Relaxed structures: Mo(110) on Nb2O5(100) (B-type pentoxide structure)

The metal film is strained to fit the substrate, and the learned potential PET-MAD placed it. DFT then relaxed the substrate's upper half and the film's two nearest planes, with the rest of the film rigid.

The substrate's slab alone (24 Nb and 60 O atoms), relaxed in r2SCAN+rVV10:
84
Lattice="0 5.5486 0 -14.6044 0 0 0 0 30.8428" pbc="T T F"
O -14.441 0.683 5.501
O -9.573 0.683 5.501
O -4.705 0.683 5.501
O -9.897 3.456 5.5
O -5.029 3.456 5.5
O -0.161 3.456 5.5
O -12.056 0.423 6.311
O -7.188 0.423 6.311
O -2.32 0.423 6.311
Nb -10.818 1.837 6.291
Nb -5.95 1.837 6.291
Nb -1.082 1.837 6.291
O -12.282 3.198 6.31
O -7.414 3.198 6.31
O -2.546 3.198 6.31
Nb -13.524 4.612 6.29
Nb -8.656 4.612 6.29
Nb -3.788 4.612 6.29
O -10.239 1.952 8.089
O -5.371 1.952 8.089
O -0.503 1.952 8.089
O -14.101 4.726 8.088
O -9.233 4.726 8.088
O -4.365 4.726 8.088
O -12.447 1.088 9.42
O -7.579 1.088 9.42
O -2.711 1.088 9.42
O -11.893 3.862 9.42
O -7.025 3.862 9.42
O -2.157 3.862 9.42
Nb -10.918 2.398 9.815
Nb -6.05 2.398 9.815
Nb -1.182 2.398 9.815
Nb -13.422 5.172 9.814
Nb -8.554 5.172 9.814
Nb -3.686 5.172 9.814
O -10.087 0.518 10.629
O -5.218 0.518 10.629
O -0.35 0.518 10.629
O -14.254 3.292 10.629
O -9.386 3.292 10.629
O -4.518 3.292 10.629
O -11.824 2.24 11.719
O -6.954 2.227 11.727
O -2.086 2.244 11.714
O -12.522 5.015 11.719
O -7.655 4.998 11.724
O -2.784 5.011 11.718
Nb -10.986 0.358 12.534
Nb -6.123 0.352 12.534
Nb -1.255 0.359 12.517
Nb -13.353 3.136 12.528
Nb -8.482 3.13 12.54
Nb -3.618 3.13 12.549
O -14.314 1.668 12.927
O -9.461 1.659 12.913
O -4.596 1.664 12.923
O -10.011 4.44 12.922
O -5.144 4.431 12.912
O -0.294 4.442 12.929
O -1.942 0.896 14.221
O -6.786 0.678 14.282
O -11.632 0.825 14.269
O -7.83 3.462 14.295
O -12.687 3.63 14.251
O -2.97 3.616 14.278
O -4.837 2.102 15.763
O -9.891 4.783 15.824
O -14.476 5.417 15.933
Nb -1.317 0.982 15.998
Nb -13.263 3.687 16.049
Nb -11.075 0.75 16.08
Nb -6.134 0.835 16.064
O -0.247 2.659 16.06
Nb -8.432 3.546 16.096
Nb -3.496 3.646 16.108
O -9.752 2.026 16.405
O -4.951 4.856 16.424
O -12.319 2.24 16.684
O -2.364 5.091 16.697
O -7.24 2.086 16.866
O -7.47 4.864 16.857
O -2.587 2.296 16.991
O -12.194 5.033 16.998

The substrate's slab alone (24 Nb and 60 O atoms), relaxed in r2SCAN+rVV10:
84
Lattice="0 5.5486 0 -14.6044 0 0 0 0 30.8428" pbc="T T F"
O -14.441 0.683 5.501
O -9.573 0.683 5.501
O -4.705 0.683 5.501
O -9.897 3.456 5.5
O -5.029 3.456 5.5
O -0.161 3.456 5.5
O -12.056 0.423 6.311
O -7.188 0.423 6.311
O -2.32 0.423 6.311
Nb -10.818 1.837 6.291
Nb -5.95 1.837 6.291
Nb -1.082 1.837 6.291
O -12.282 3.198 6.31
O -7.414 3.198 6.31
O -2.546 3.198 6.31
Nb -13.524 4.612 6.29
Nb -8.656 4.612 6.29
Nb -3.788 4.612 6.29
O -10.239 1.952 8.089
O -5.371 1.952 8.089
O -0.503 1.952 8.089
O -14.101 4.726 8.088
O -9.233 4.726 8.088
O -4.365 4.726 8.088
O -12.447 1.088 9.42
O -7.579 1.088 9.42
O -2.711 1.088 9.42
O -11.893 3.862 9.42
O -7.025 3.862 9.42
O -2.157 3.862 9.42
Nb -10.918 2.398 9.815
Nb -6.05 2.398 9.815
Nb -1.182 2.398 9.815
Nb -13.422 5.172 9.814
Nb -8.554 5.172 9.814
Nb -3.686 5.172 9.814
O -10.087 0.518 10.629
O -5.218 0.518 10.629
O -0.35 0.518 10.629
O -14.254 3.292 10.629
O -9.386 3.292 10.629
O -4.518 3.292 10.629
O -11.82 2.234 11.718
O -6.952 2.234 11.718
O -2.084 2.234 11.718
O -12.521 5.008 11.718
O -7.653 5.008 11.718
O -2.784 5.008 11.718
Nb -10.988 0.353 12.532
Nb -6.12 0.353 12.532
Nb -1.251 0.353 12.532
Nb -13.352 3.127 12.534
Nb -8.484 3.127 12.534
Nb -3.616 3.127 12.534
O -14.327 1.663 12.927
O -9.458 1.663 12.927
O -4.59 1.663 12.927
O -10.014 4.437 12.927
O -5.146 4.437 12.927
O -0.278 4.437 12.927
O -11.669 0.798 14.257
O -6.801 0.798 14.257
O -1.933 0.798 14.257
O -12.674 3.573 14.26
O -7.805 3.573 14.26
O -2.937 3.573 14.26
O -9.859 2.329 16.036
O -4.991 2.329 16.036
O -0.123 2.329 16.036
O -14.501 5.1 16.039
O -9.633 5.1 16.039
O -4.764 5.1 16.039
Nb -11.088 0.912 16.055
Nb -6.22 0.912 16.055
Nb -1.352 0.912 16.055
Nb -13.251 3.685 16.059
Nb -8.383 3.685 16.059
Nb -3.515 3.685 16.059
O -12.342 2.067 16.845
O -7.473 2.067 16.845
O -2.605 2.067 16.845
O -12.018 4.843 16.85
O -7.15 4.843 16.85
O -2.282 4.843 16.85

The strained film alone (48 Mo atoms), relaxed in r2SCAN+rVV10:
48
Lattice="0 5.5486 0 -14.6044 0 0 0 0 30.8428" pbc="T T F"
Mo -8.24 0.913 19.002
Mo -0.938 0.913 19.002
Mo -13.108 1.838 19.002
Mo -5.806 1.838 19.002
Mo -10.674 2.763 19.002
Mo -3.372 2.763 19.002
Mo -8.24 3.687 19.002
Mo -0.938 3.687 19.002
Mo -13.108 4.612 19.002
Mo -5.806 4.612 19.002
Mo -10.674 5.537 19.002
Mo -3.372 5.537 19.002
Mo -11.889 0.912 21.175
Mo -4.587 0.912 21.175
Mo -9.455 1.837 21.175
Mo -2.153 1.837 21.175
Mo -14.323 2.762 21.175
Mo -7.021 2.762 21.175
Mo -11.889 3.687 21.175
Mo -4.587 3.687 21.175
Mo -9.455 4.611 21.175
Mo -2.153 4.611 21.175
Mo -14.323 5.536 21.175
Mo -7.021 5.536 21.175
Mo -8.239 0.909 23.446
Mo -0.937 0.909 23.446
Mo -13.107 1.834 23.446
Mo -5.805 1.834 23.446
Mo -10.673 2.759 23.446
Mo -3.371 2.759 23.446
Mo -8.239 3.684 23.446
Mo -0.937 3.684 23.446
Mo -13.107 4.608 23.446
Mo -5.805 4.608 23.446
Mo -10.673 5.533 23.446
Mo -3.371 5.533 23.446
Mo -11.89 0.909 25.669
Mo -4.588 0.909 25.669
Mo -9.456 1.834 25.669
Mo -2.154 1.834 25.669
Mo -14.325 2.759 25.669
Mo -7.022 2.759 25.669
Mo -11.89 3.684 25.669
Mo -4.588 3.684 25.669
Mo -9.456 4.608 25.669
Mo -2.154 4.608 25.669
Mo -14.325 5.533 25.669
Mo -7.022 5.533 25.669
